Relaxed structures from a DFT study of trisilylamine adsorbed on TiN(111), with a full layer of O in the places of the next N

They can include metastable forms and reference structures, such as a clean host or a free molecule. Learned potentials proposed many of the starting structures, and made any amorphous part.

A slab (H9N37O24Si3Ti48), relaxed in r2SCAN+rVV10 with the first 48 atoms held:
121
Lattice="10.3475 0 0 -5.1737 8.9612 0 0 0 30" pbc="T T F"
O 1.725 0 5
O 6.898 0 5
O -0.862 1.494 5
O 4.311 1.494 5
O 1.725 2.987 5
O 6.898 2.987 5
O -0.862 4.481 5
O 4.311 4.481 5
O -3.449 5.974 5
O 1.725 5.974 5
O -0.862 7.468 5
O 4.311 7.468 5
Ti 3.449 0 5.95
Ti 8.623 0 5.95
Ti 0.862 1.494 5.95
Ti 6.036 1.494 5.95
Ti -1.725 2.987 5.95
Ti 3.449 2.987 5.95
Ti 0.862 4.481 5.95
Ti 6.036 4.481 5.95
Ti -1.725 5.974 5.95
Ti 3.449 5.974 5.95
Ti -4.311 7.468 5.95
Ti 0.862 7.468 5.95
N 0 0 7.17
N 5.174 0 7.17
N 2.587 1.494 7.17
N 7.761 1.494 7.17
N 0 2.987 7.17
N 5.174 2.987 7.17
N -2.587 4.481 7.17
N 2.587 4.481 7.17
N 0 5.974 7.17
N 5.174 5.974 7.17
N -2.587 7.468 7.17
N 2.587 7.468 7.17
Ti 1.725 0 8.389
Ti 6.898 0 8.389
Ti -0.862 1.494 8.389
Ti 4.311 1.494 8.389
Ti 1.725 2.987 8.389
Ti 6.898 2.987 8.389
Ti -0.862 4.481 8.389
Ti 4.311 4.481 8.389
Ti -3.449 5.974 8.389
Ti 1.725 5.974 8.389
Ti -0.862 7.468 8.389
Ti 4.311 7.468 8.389
N 3.451 0.001 9.61
N 8.623 0.002 9.61
N 0.863 1.495 9.609
N 6.036 1.495 9.608
N -1.724 2.989 9.61
N 3.45 2.989 9.61
N 0.863 4.483 9.61
N 6.037 4.482 9.609
N -1.723 5.975 9.608
N 3.45 5.976 9.608
N -4.31 7.469 9.61
N 0.863 7.469 9.61
Ti 0.002 0.004 10.818
Ti 5.177 0.004 10.822
Ti 2.587 1.497 10.818
Ti 7.76 1.496 10.819
Ti 0.002 2.989 10.818
Ti 5.176 2.989 10.82
Ti -2.585 4.485 10.82
Ti 2.589 4.485 10.819
Ti 0 5.977 10.821
Ti 5.174 5.977 10.82
Ti -2.584 7.469 10.819
Ti 2.589 7.469 10.821
N 1.726 0.004 12.057
N 6.899 0.003 12.059
N -0.86 1.496 12.057
N 4.313 1.496 12.058
N 1.725 2.989 12.057
N 6.899 2.989 12.059
N -0.861 4.484 12.058
N 4.313 4.484 12.058
N -3.447 5.976 12.058
N 1.727 5.977 12.059
N -0.861 7.47 12.06
N 4.313 7.47 12.058
Ti 3.459 0.008 13.298
Ti 8.625 0.011 13.297
Ti 0.869 1.505 13.313
Ti 6.044 1.505 13.307
Ti -1.722 3.001 13.297
Ti 3.459 3.001 13.298
Ti 0.87 4.496 13.299
Ti 6.043 4.492 13.302
Ti -1.717 5.987 13.307
Ti 3.456 5.986 13.308
Ti -4.305 7.476 13.297
Ti 0.869 7.48 13.301
O 0.004 0.003 14.221
O 5.174 0.004 14.23
O 2.585 1.497 14.221
O 7.762 1.497 14.227
O 0 2.985 14.221
O 5.174 2.988 14.229
O -2.585 4.482 14.229
O 2.589 4.481 14.227
O -0.001 5.974 14.23
O 5.174 5.976 14.229
O -2.588 7.469 14.227
O 2.59 7.468 14.23
H 3.03 0.084 16.649
H 8.904 0.324 16.646
H 0.998 4.078 16.649
H 3.265 2.507 16.864
H -1.217 3.068 16.859
H 5.709 7.869 16.863
N 0.862 1.495 17.186
Si 10.175 0.107 17.377
Si 2.581 1.295 17.378
Si 0.174 3.084 17.376
H 2.951 1.127 18.809
H 0.131 3.489 18.807
H 4.669 8.832 18.807

A slab (H9N37O24Si3Ti48), relaxed in r2SCAN+rVV10 with the first 48 atoms held:
121
Lattice="10.3475 0 0 -5.1737 8.9612 0 0 0 30" pbc="T T F"
O 1.725 0 5
O 6.898 0 5
O -0.862 1.494 5
O 4.311 1.494 5
O 1.725 2.987 5
O 6.898 2.987 5
O -0.862 4.481 5
O 4.311 4.481 5
O -3.449 5.974 5
O 1.725 5.974 5
O -0.862 7.468 5
O 4.311 7.468 5
Ti 3.449 0 5.95
Ti 8.623 0 5.95
Ti 0.862 1.494 5.95
Ti 6.036 1.494 5.95
Ti -1.725 2.987 5.95
Ti 3.449 2.987 5.95
Ti 0.862 4.481 5.95
Ti 6.036 4.481 5.95
Ti -1.725 5.974 5.95
Ti 3.449 5.974 5.95
Ti -4.311 7.468 5.95
Ti 0.862 7.468 5.95
N 0 0 7.17
N 5.174 0 7.17
N 2.587 1.494 7.17
N 7.761 1.494 7.17
N 0 2.987 7.17
N 5.174 2.987 7.17
N -2.587 4.481 7.17
N 2.587 4.481 7.17
N 0 5.974 7.17
N 5.174 5.974 7.17
N -2.587 7.468 7.17
N 2.587 7.468 7.17
Ti 1.725 0 8.389
Ti 6.898 0 8.389
Ti -0.862 1.494 8.389
Ti 4.311 1.494 8.389
Ti 1.725 2.987 8.389
Ti 6.898 2.987 8.389
Ti -0.862 4.481 8.389
Ti 4.311 4.481 8.389
Ti -3.449 5.974 8.389
Ti 1.725 5.974 8.389
Ti -0.862 7.468 8.389
Ti 4.311 7.468 8.389
N 3.45 0.001 9.609
N 8.624 0.002 9.609
N 0.863 1.495 9.609
N 6.037 1.494 9.609
N -1.724 2.989 9.609
N 3.45 2.988 9.609
N 0.863 4.482 9.609
N 6.037 4.482 9.609
N -1.724 5.976 9.609
N 3.45 5.976 9.609
N -4.31 7.47 9.609
N 0.863 7.469 9.609
Ti 0.001 0.003 10.819
Ti 5.174 0.003 10.821
Ti 2.588 1.496 10.82
Ti 7.763 1.496 10.819
Ti 0.002 2.99 10.819
Ti 5.175 2.99 10.818
Ti -2.585 4.483 10.82
Ti 2.588 4.484 10.818
Ti 0.002 5.977 10.821
Ti 5.176 5.977 10.818
Ti -2.585 7.47 10.821
Ti 2.588 7.471 10.82
N 1.726 0.003 12.059
N 6.9 0.002 12.059
N -0.861 1.496 12.059
N 4.313 1.496 12.059
N 1.725 2.989 12.058
N 6.901 2.989 12.057
N -0.861 4.483 12.059
N 4.313 4.483 12.055
N -3.447 5.977 12.058
N 1.725 5.977 12.058
N -0.861 7.47 12.06
N 4.313 7.471 12.058
Ti 3.457 0.012 13.305
Ti 8.63 0.012 13.306
Ti 0.869 1.506 13.304
Ti 6.044 1.504 13.298
Ti -1.718 2.999 13.305
Ti 3.456 2.997 13.299
Ti 0.867 4.493 13.3
Ti 6.044 4.494 13.3
Ti -1.718 5.987 13.303
Ti 3.454 5.987 13.298
Ti -4.303 7.481 13.3
Ti 0.868 7.479 13.304
O 0.001 0.002 14.229
O 5.175 0.003 14.23
O 2.587 1.496 14.227
O 7.762 1.495 14.229
O 0.001 2.988 14.229
O 5.175 2.993 14.222
O -2.587 4.481 14.227
O 2.591 4.48 14.222
O 0.002 5.974 14.23
O 5.171 5.974 14.222
O -2.587 7.469 14.23
O 2.589 7.47 14.227
H 4.085 1.914 16.628
H 6.642 5.566 16.631
H 2.2 5.956 16.631
H 6.328 2.832 16.917
H 1.873 3.553 16.914
H 4.725 7.05 16.916
N 4.308 4.478 17.229
Si 4.925 2.86 17.401
Si 2.599 4.753 17.401
Si 5.402 5.821 17.402
H 4.915 2.42 18.822
H 2.222 4.979 18.822
H 5.786 6.033 18.823

A slab (H9N37O24Si3Ti48), relaxed in rev-vdW-DF2 with the first 48 atoms held:
121
Lattice="10.362 0 0 -5.181 8.9737 0 0 0 30.042" pbc="T T F"
O 1.727 0 5.007
O 6.908 0 5.007
O -0.863 1.496 5.007
O 4.317 1.496 5.007
O 1.727 2.991 5.007
O 6.908 2.991 5.007
O -0.863 4.487 5.007
O 4.317 4.487 5.007
O -3.454 5.982 5.007
O 1.727 5.982 5.007
O -0.863 7.479 5.007
O 4.317 7.479 5.007
Ti 3.454 0 5.958
Ti 8.635 0 5.958
Ti 0.863 1.496 5.958
Ti 6.045 1.496 5.958
Ti -1.727 2.991 5.958
Ti 3.454 2.991 5.958
Ti 0.863 4.487 5.958
Ti 6.045 4.487 5.958
Ti -1.727 5.982 5.958
Ti 3.454 5.982 5.958
Ti -4.317 7.479 5.958
Ti 0.863 7.479 5.958
N 0 0 7.18
N 5.181 0 7.18
N 2.591 1.496 7.18
N 7.772 1.496 7.18
N 0 2.991 7.18
N 5.181 2.991 7.18
N -2.591 4.487 7.18
N 2.591 4.487 7.18
N 0 5.982 7.18
N 5.181 5.982 7.18
N -2.591 7.479 7.18
N 2.591 7.479 7.18
Ti 1.727 0 8.401
Ti 6.908 0 8.401
Ti -0.863 1.496 8.401
Ti 4.317 1.496 8.401
Ti 1.727 2.991 8.401
Ti 6.908 2.991 8.401
Ti -0.863 4.487 8.401
Ti 4.317 4.487 8.401
Ti -3.454 5.982 8.401
Ti 1.727 5.982 8.401
Ti -0.863 7.479 8.401
Ti 4.317 7.479 8.401
N 3.455 0.001 9.623
N 8.636 0.001 9.622
N 0.864 1.497 9.621
N 6.045 1.497 9.621
N -1.727 2.993 9.622
N 3.455 2.993 9.622
N 0.864 4.489 9.622
N 6.045 4.489 9.622
N -1.726 5.984 9.621
N 3.455 5.985 9.621
N -4.316 7.479 9.622
N 0.864 7.48 9.622
Ti 0.002 0.004 10.833
Ti 5.184 0.004 10.836
Ti 2.591 1.499 10.833
Ti 7.771 1.498 10.834
Ti 0.002 2.993 10.833
Ti 5.184 2.993 10.835
Ti -2.588 4.491 10.835
Ti 2.593 4.492 10.834
Ti 0 5.986 10.836
Ti 5.181 5.985 10.835
Ti -2.588 7.479 10.834
Ti 2.592 7.48 10.836
N 1.728 0.003 12.071
N 6.908 0.003 12.074
N -0.861 1.498 12.071
N 4.319 1.498 12.072
N 1.728 2.993 12.072
N 6.908 2.993 12.073
N -0.863 4.49 12.072
N 4.319 4.49 12.073
N -3.452 5.984 12.073
N 1.729 5.985 12.074
N -0.862 7.48 12.074
N 4.318 7.48 12.072
Ti 3.462 0.008 13.313
Ti 8.638 0.01 13.312
Ti 0.869 1.506 13.329
Ti 6.052 1.506 13.325
Ti -1.724 3.003 13.313
Ti 3.462 3.004 13.314
Ti 0.871 4.501 13.313
Ti 6.051 4.498 13.319
Ti -1.721 5.995 13.325
Ti 3.459 5.993 13.325
Ti -4.311 7.486 13.313
Ti 0.869 7.489 13.319
O 0.003 0.003 14.249
O 2.589 1.499 14.249
O 0.001 2.99 14.249
O 5.181 0.003 14.257
O 7.772 1.498 14.254
O 5.181 2.992 14.256
O -2.589 4.489 14.256
O 2.592 4.488 14.253
O 0 5.982 14.257
O 5.181 5.984 14.256
O -2.591 7.479 14.254
O 2.593 7.479 14.257
H 3.012 0.051 16.739
H 8.898 0.358 16.739
H 1.039 4.08 16.738
H 3.283 2.486 16.946
H -1.204 3.097 16.947
H 5.691 7.88 16.946
N 0.863 1.496 17.31
Si 10.169 0.109 17.48
Si 2.592 1.275 17.48
Si 0.189 3.105 17.48
H 2.986 1.105 18.913
H 0.141 3.532 18.913
H 4.643 8.826 18.913

A slab (H9N37O24Si3Ti48), relaxed in vdW-DF2 with the first 48 atoms held:
121
Lattice="10.6041 0 0 -5.3021 9.1834 0 0 0 30.744" pbc="T T F"
O 1.768 0 5.124
O 7.069 0 5.124
O -0.883 1.531 5.124
O 4.418 1.531 5.124
O 1.768 3.061 5.124
O 7.069 3.061 5.124
O -0.883 4.592 5.124
O 4.418 4.592 5.124
O -3.535 6.122 5.124
O 1.768 6.122 5.124
O -0.883 7.653 5.124
O 4.418 7.653 5.124
Ti 3.534 0 6.098
Ti 8.837 0 6.098
Ti 0.883 1.531 6.098
Ti 6.186 1.531 6.098
Ti -1.768 3.061 6.098
Ti 3.534 3.061 6.098
Ti 0.883 4.592 6.098
Ti 6.186 4.592 6.098
Ti -1.768 6.122 6.098
Ti 3.534 6.122 6.098
Ti -4.418 7.653 6.098
Ti 0.883 7.653 6.098
N 0 0 7.348
N 5.302 0 7.348
N 2.651 1.531 7.348
N 7.953 1.531 7.348
N 0 3.061 7.348
N 5.302 3.061 7.348
N -2.651 4.592 7.348
N 2.651 4.592 7.348
N 0 6.122 7.348
N 5.302 6.122 7.348
N -2.651 7.653 7.348
N 2.651 7.653 7.348
Ti 1.768 0 8.597
Ti 7.069 0 8.597
Ti -0.883 1.531 8.597
Ti 4.418 1.531 8.597
Ti 1.768 3.061 8.597
Ti 7.069 3.061 8.597
Ti -0.883 4.592 8.597
Ti 4.418 4.592 8.597
Ti -3.535 6.122 8.597
Ti 1.768 6.122 8.597
Ti -0.883 7.653 8.597
Ti 4.418 7.653 8.597
N 0.884 1.532 9.832
N 6.186 1.532 9.832
N -1.766 6.124 9.832
N 3.535 6.124 9.832
N 3.536 0.001 9.852
N 8.838 0.001 9.852
N -1.767 3.063 9.852
N 3.535 3.063 9.852
N 0.885 4.593 9.852
N 6.187 4.593 9.852
N -4.418 7.654 9.852
N 0.884 7.654 9.852
Ti 0.018 0.03 11.091
Ti 5.321 0.03 11.093
Ti 2.622 1.534 11.088
Ti 7.924 1.533 11.088
Ti 0.016 3.037 11.088
Ti 5.319 3.037 11.088
Ti -2.634 4.622 11.092
Ti 2.668 4.622 11.092
Ti -0.03 6.127 11.089
Ti 5.272 6.125 11.088
Ti -2.634 7.629 11.088
Ti 2.667 7.628 11.089
N 1.762 0.013 12.349
N -0.87 1.532 12.349
N 7.063 0.013 12.352
N 4.433 1.533 12.35
N 1.762 3.052 12.352
N 7.063 3.052 12.353
N -0.889 4.605 12.351
N 4.414 4.605 12.35
N -3.521 6.123 12.35
N 1.781 6.125 12.352
N -0.889 7.643 12.354
N 4.413 7.642 12.352
Ti 3.542 0.005 13.565
Ti 8.841 0.008 13.565
Ti -1.766 3.07 13.568
Ti 3.539 3.072 13.568
Ti 0.891 4.601 13.565
Ti 6.192 4.599 13.57
Ti -4.414 7.66 13.568
Ti 0.887 7.662 13.572
Ti 0.889 1.54 13.788
Ti 6.19 1.54 13.791
Ti -1.761 6.131 13.791
Ti 3.54 6.133 13.791
O 0.011 0.015 14.563
O 5.311 0.018 14.571
O 2.638 1.534 14.565
O 7.939 1.533 14.567
O 0.005 3.049 14.565
O 5.308 3.05 14.571
O -2.641 4.607 14.569
O 2.662 4.608 14.566
O -0.014 6.122 14.573
O 5.289 6.124 14.571
O -2.645 7.64 14.567
O 2.66 7.642 14.573
H 9.099 0.561 17.055
H 1.249 4.072 17.058
H -2.387 9.117 17.051
H 3.396 2.289 17.436
H -1.032 3.31 17.436
H 5.599 8.149 17.422
N 0.887 1.52 17.721
Si 10.289 0.237 17.872
Si 2.599 1.12 17.875
Si 0.377 3.203 17.878
H 9.846 0.071 19.279
H 2.958 0.809 19.281
H 0.463 3.666 19.286
